Relaxed point defects in Rb2AgRhCl6 (P-3m1)

Each is one defect in a periodic cell, named by the atoms that it adds and removes. Nearby atoms may have rearranged, and its site needn't be the most stable one. Unless it was free, the lattice is the bulk crystal's, which may come from another functional.

One Cl vacancy (Ag5Cl29Rb10Rh5, charge +1), loosely relaxed in r2SCAN+rVV10:
49
Lattice="-6.904 0 6.4572 -3.452 5.979 -6.4572 -6.904 -11.958 -6.4572" pbc="T T T"
Rh -10.359 -5.939 -9.589
Cl -8.634 -0.952 -8.455
Cl -12.014 -6.925 -8.211
Cl -8.664 -6.885 -8.214
Cl -10.42 -3.962 -8.25
Rb -6.968 -3.911 -8.228
Ag -6.885 -0.005 -6.539
Ag -3.487 5.906 -6.41
Ag -10.262 -5.998 -6.344
Rb -6.846 -8.066 -4.834
Cl -13.814 -1.965 -4.759
Cl -5.172 -4.997 -4.669
Rb -10.265 -1.977 -4.657
Rb -13.846 -8.044 -4.643
Cl -6.879 -1.934 -4.645
Cl -8.585 0.97 -4.644
Cl -5.231 0.994 -4.647
Rb -6.897 3.995 -4.614
Cl -8.583 -10.999 -4.516
Cl -15.573 -5.015 -4.516
Cl -11.998 -5.024 -4.549
Cl -10.26 -7.942 -4.385
Cl -8.601 -5.09 -4.387
Cl -3.432 4.062 -4.447
Rh -6.897 0.012 -3.282
Rh -10.423 -5.936 -3.203
Cl -3.424 -4.086 -1.999
Cl -12.153 -1.015 -2.02
Cl -8.566 -0.967 -1.909
Cl -1.694 -0.997 -1.86
Cl -5.201 -0.93 -1.924
Cl -6.907 1.942 -1.918
Rb -10.357 1.96 -1.871
Cl -8.701 4.968 -1.85
Rb -10.443 -10.112 -1.761
Cl -13.833 -10.036 -1.827
Cl -12.044 -6.952 -1.837
Cl -10.335 -4.017 -1.848
Rb -3.467 1.965 -1.804
Rb -6.774 -3.842 -1.737
Ag -10.432 -5.933 -0.094
Ag -6.904 0.02 -0.01
Cl -8.691 -5.071 1.703
Rb -10.342 -1.954 1.785
Cl -6.915 -1.94 1.872
Cl -8.596 0.963 1.897
Cl -5.236 0.963 1.895
Rh -10.373 -6.007 3.097
Rh -6.92 -0.015 3.251

One Cl vacancy (Ag5Cl29Rb10Rh5, charge -1), loosely relaxed in r2SCAN+rVV10:
49
Lattice="-6.904 0 6.4572 -3.452 5.979 -6.4572 -6.904 -11.958 -6.4572" pbc="T T T"
Rh -10.408 -5.95 -9.563
Cl -8.609 -0.941 -8.448
Cl -10.437 -3.963 -8.29
Cl -12.078 -6.965 -8.236
Cl -8.765 -6.848 -8.108
Ag -6.915 -0.038 -6.55
Ag -3.468 5.951 -6.402
Ag -10.391 -5.978 -6.087
Cl -12.447 -4.788 -5.22
Rb -6.871 -7.961 -4.755
Cl -5.099 -4.969 -4.695
Cl -13.8 -1.849 -4.719
Cl -5.236 0.984 -4.654
Rb -10.342 -2.276 -4.611
Cl -6.908 -1.936 -4.635
Cl -8.603 0.955 -4.649
Rb -6.884 4.009 -4.583
Cl -8.612 -11.04 -4.547
Rb -13.65 -7.826 -4.517
Cl -15.646 -5.014 -4.474
Cl -3.413 4.043 -4.447
Cl -10.204 -7.999 -4.272
Cl -8.541 -5.139 -4.291
Rh -6.913 0.009 -3.29
Rh -10.262 -6.043 -2.952
Rb -13.678 -4.025 -2.002
Cl -12.127 -0.974 -1.986
Cl -13.865 -10.031 -1.86
Cl -3.428 -4.017 -1.942
Cl -8.575 -0.961 -1.917
Cl -1.714 -0.983 -1.88
Cl -5.222 -0.946 -1.935
Cl -6.922 1.946 -1.928
Rb -10.379 1.958 -1.903
Cl -8.729 4.994 -1.857
Rb -6.867 -3.951 -1.809
Rb -3.462 2.021 -1.79
Rb -10.397 -9.99 -1.677
Cl -12.075 -6.926 -1.723
Cl -10.344 -4.019 -1.735
Ag -9.63 -6.402 -0.374
Ag -6.898 0.03 -0.023
Cl -8.67 -5.037 1.734
Rb -10.376 -2.046 1.672
Cl -6.92 -1.941 1.856
Cl -8.605 0.973 1.862
Cl -5.251 0.972 1.884
Rh -10.365 -5.941 3.108
Rh -6.938 -0.002 3.23

One Cl vacancy (Ag5Cl29Rb10Rh5, atomic moments summing to 0.9 μB), relaxed in r2SCAN+rVV10:
49
Lattice="-6.904 0 6.4572 -3.452 5.979 -6.4572 -6.904 -11.958 -6.4572" pbc="T T T"
Rh -10.388 -5.948 -9.609
Cl -8.624 -0.955 -8.451
Cl -12.053 -6.946 -8.257
Cl -10.433 -3.968 -8.294
Rb -6.868 -3.993 -8.341
Cl -8.705 -6.879 -8.218
Ag -6.903 -0.009 -6.54
Ag -3.483 5.918 -6.42
Ag -10.34 -5.984 -6.316
Rb -6.884 -8.007 -4.798
Cl -12.148 -4.958 -4.744
Cl -5.13 -4.98 -4.675
Cl -13.807 -1.926 -4.723
Rb -13.754 -7.93 -4.572
Rb -10.308 -2.128 -4.625
Cl -6.885 -1.931 -4.643
Cl -8.587 0.965 -4.648
Cl -5.224 0.99 -4.644
Rb -6.895 4.001 -4.616
Cl -8.613 -11.018 -4.544
Cl -15.623 -4.998 -4.528
Cl -3.432 4.051 -4.479
Cl -10.251 -7.989 -4.39
Cl -8.573 -5.104 -4.405
Rh -6.901 0.012 -3.288
Rh -10.37 -5.987 -3.152
Cl -3.432 -4.052 -1.972
Cl -12.146 -0.994 -1.984
Cl -8.572 -0.959 -1.921
Cl -1.706 -0.991 -1.882
Cl -5.213 -0.94 -1.926
Cl -6.912 1.946 -1.925
Rb -10.365 1.966 -1.89
Cl -8.708 4.979 -1.867
Cl -13.845 -10.042 -1.842
Cl -12.065 -6.991 -1.79
Cl -10.316 -4.012 -1.796
Rb -6.837 -3.901 -1.828
Rb -3.462 2.004 -1.791
Rb -10.405 -10.055 -1.695
Ag -10.317 -6.004 -0.131
Ag -6.903 0.035 -0.019
Cl -8.664 -5.058 1.748
Rb -10.348 -1.987 1.74
Cl -6.916 -1.934 1.851
Cl -8.594 0.98 1.879
Cl -5.239 0.972 1.896
Rh -10.366 -5.983 3.115
Rh -6.925 -0.008 3.234

One interstitial H atom (Ag5Cl30HRb10Rh5, charge +1), loosely relaxed in r2SCAN+rVV10:
51
Lattice="-6.904 0 6.4572 -3.452 5.979 -6.4572 -6.904 -11.958 -6.4572" pbc="T T T"
Rh -10.304 -6.012 -9.688
Cl -10.327 -4.05 -8.359
Cl -11.975 -6.981 -8.313
Cl -8.599 -6.968 -8.326
Rb -6.931 -4.05 -8.308
Cl -8.806 -0.974 -8.34
Ag -10.326 -5.953 -6.465
Ag -6.827 0.102 -6.427
Rb -6.914 -8.137 -5.278
Rb -13.769 -8.017 -4.653
Rb -6.904 4.005 -4.661
Cl -8.543 -11.048 -4.587
Cl -10.212 -7.924 -4.582
Cl -15.534 -5.054 -4.615
Cl -8.61 -4.989 -4.598
Rb -10.397 -1.966 -4.591
Cl -13.96 -1.9 -4.637
Cl -6.962 -1.869 -4.611
Cl -8.643 1.02 -4.624
Cl -3.4 3.995 -4.554
Cl -11.954 -5.059 -4.482
Cl -5.293 -4.922 -4.512
Cl -5.234 1.04 -4.542
Rh -10.234 -5.987 -3.237
Rh -3.607 -5.963 -3.24
Rh -6.962 0.071 -3.241
H -7.005 -6.862 -2.144
Rb -10.33 -10.11 -1.86
Cl -10.244 -4.053 -1.867
Cl -3.569 -4.048 -1.851
Cl -12.319 -1.046 -1.899
Cl -1.702 -0.982 -1.893
Cl -8.672 -0.882 -1.895
Cl -5.265 -0.882 -1.885
Cl -6.959 2.002 -1.888
Cl -8.676 4.972 -1.916
Cl -13.787 -10.039 -1.846
Cl -11.844 -7.047 -1.85
Cl -8.494 -6.973 -1.841
Rb -10.405 2.025 -1.813
Rb -3.45 1.989 -1.785
Rb -6.914 -3.711 -1.702
Ag -6.949 0.091 -0.006
Ag -10.339 5.851 -0.013
Ag -10.611 -5.764 0.065
Rb -10.394 -1.918 1.84
Cl -6.944 -1.926 1.829
Cl -8.806 -5.031 1.93
Cl -8.6 0.993 1.898
Cl -5.219 0.974 1.873
Rh -6.911 -0.006 3.218

One interstitial H atom (Ag5Cl30HRb10Rh5, charge -1), loosely relaxed in r2SCAN+rVV10:
51
Lattice="-6.904 0 6.4572 -3.452 5.979 -6.4572 -6.904 -11.958 -6.4572" pbc="T T T"
Rh -10.381 -6.07 -9.676
Rh -6.877 0.03 -9.615
Cl -10.335 -4.134 -8.357
Rb -6.84 -4.075 -8.424
Cl -12.057 -7.083 -8.335
Cl -8.717 -7.003 -8.289
Cl -8.54 -0.977 -8.278
Ag -6.872 -0.049 -6.425
Ag -10.508 -5.936 -6.307
Cl -12.663 -4.703 -5.531
Rb -10.473 -2.142 -4.854
Rb -13.729 -7.856 -4.658
Cl -8.611 -11.076 -4.59
Cl -6.92 -1.983 -4.555
Cl -8.602 0.929 -4.564
Cl -5.215 0.936 -4.553
Rb -6.894 3.934 -4.645
Cl -3.451 3.954 -4.616
Cl -10.291 -7.951 -4.531
Rb -6.923 -7.969 -4.492
Cl -15.643 -5.069 -4.549
Cl -8.625 -5.064 -4.519
Cl -5.108 -4.994 -4.515
Cl -13.832 -1.888 -4.486
H -11.352 -5.446 -4.022
Rh -6.914 -0.037 -3.216
Rh -10.273 -6.029 -3.112
Cl -13.807 -10.04 -1.917
Rb -10.33 -9.937 -1.893
Cl -8.603 -1.016 -1.885
Cl -5.227 -1.016 -1.87
Cl -1.68 -0.986 -1.885
Cl -6.925 1.909 -1.865
Cl -8.672 4.989 -1.913
Cl -12.039 -6.978 -1.84
Rb -6.949 -4.082 -1.766
Cl -10.36 -4.038 -1.839
Cl -3.43 -3.999 -1.766
Cl -12.079 -0.978 -1.846
Rb -10.356 1.971 -1.788
Rb -3.444 1.98 -1.783
Cl -8.404 -7.118 -1.448
Ag -10.292 -6.02 0.006
Ag -6.939 -0.047 -0.013
Ag -10.327 5.966 -0.012
Rb -10.368 -2.037 1.812
Cl -5.237 0.947 1.836
Cl -8.659 -4.969 1.936
Cl -6.902 -1.981 1.86
Cl -8.6 0.955 1.863
Rh -6.912 -0.027 3.203

One interstitial H atom (Ag5Cl30HRb10Rh5, atomic moments summing to 0.9 μB), loosely relaxed in r2SCAN+rVV10:
51
Lattice="-6.904 0 6.4572 -3.452 5.979 -6.4572 -6.904 -11.958 -6.4572" pbc="T T T"
Rh -10.38 -6.04 -9.677
Rh -6.88 -0.001 -9.648
Cl -12.086 -7.047 -8.391
Rb -6.889 -4.028 -8.367
Cl -10.364 -4.116 -8.331
Cl -8.577 -0.983 -8.339
Cl -8.755 -6.984 -8.228
Ag -17.234 -5.986 -6.465
Ag -10.437 -5.973 -6.413
Ag -6.881 -0.061 -6.438
Cl -12.498 -4.79 -5.484
Rb -10.386 -2.066 -4.826
Rb -13.786 -7.938 -4.69
Rb -6.911 3.942 -4.673
Cl -8.576 -11.031 -4.607
Rb -6.907 -7.985 -4.55
Cl -10.31 -7.863 -4.552
Cl -5.063 -5.016 -4.612
Cl -6.895 -2.003 -4.57
Cl -8.588 0.915 -4.597
Cl -5.218 0.93 -4.554
Cl -3.434 3.988 -4.596
Cl -15.601 -5.059 -4.523
Cl -8.635 -5.043 -4.462
Cl -13.8 -1.91 -4.548
H -11.417 -5.438 -3.976
Rh -6.919 -0.054 -3.227
Rh -10.277 -6.027 -3.092
Cl -13.83 -10.021 -1.895
Rb -10.386 -9.959 -1.908
Cl -12.073 -6.954 -1.868
Cl -8.615 -1.034 -1.903
Cl -5.242 -1.021 -1.859
Cl -1.683 -0.985 -1.884
Cl -6.938 1.896 -1.883
Cl -8.68 5.002 -1.88
Cl -10.366 -4.106 -1.772
Cl -3.447 -4.045 -1.817
Cl -12.12 -1.013 -1.849
Rb -3.479 1.939 -1.81
Rb -10.343 1.972 -1.764
Rb -6.899 -4.038 -1.726
Cl -8.467 -7.118 -1.381
Ag -10.306 -6.014 0.041
Ag -6.941 -0.045 -0.009
Rb -10.34 -2.002 1.838
Cl -6.89 -1.965 1.881
Cl -8.589 0.959 1.861
Cl -5.227 0.963 1.854
Cl -8.625 -4.994 1.962
Rh -6.906 -0.009 3.219
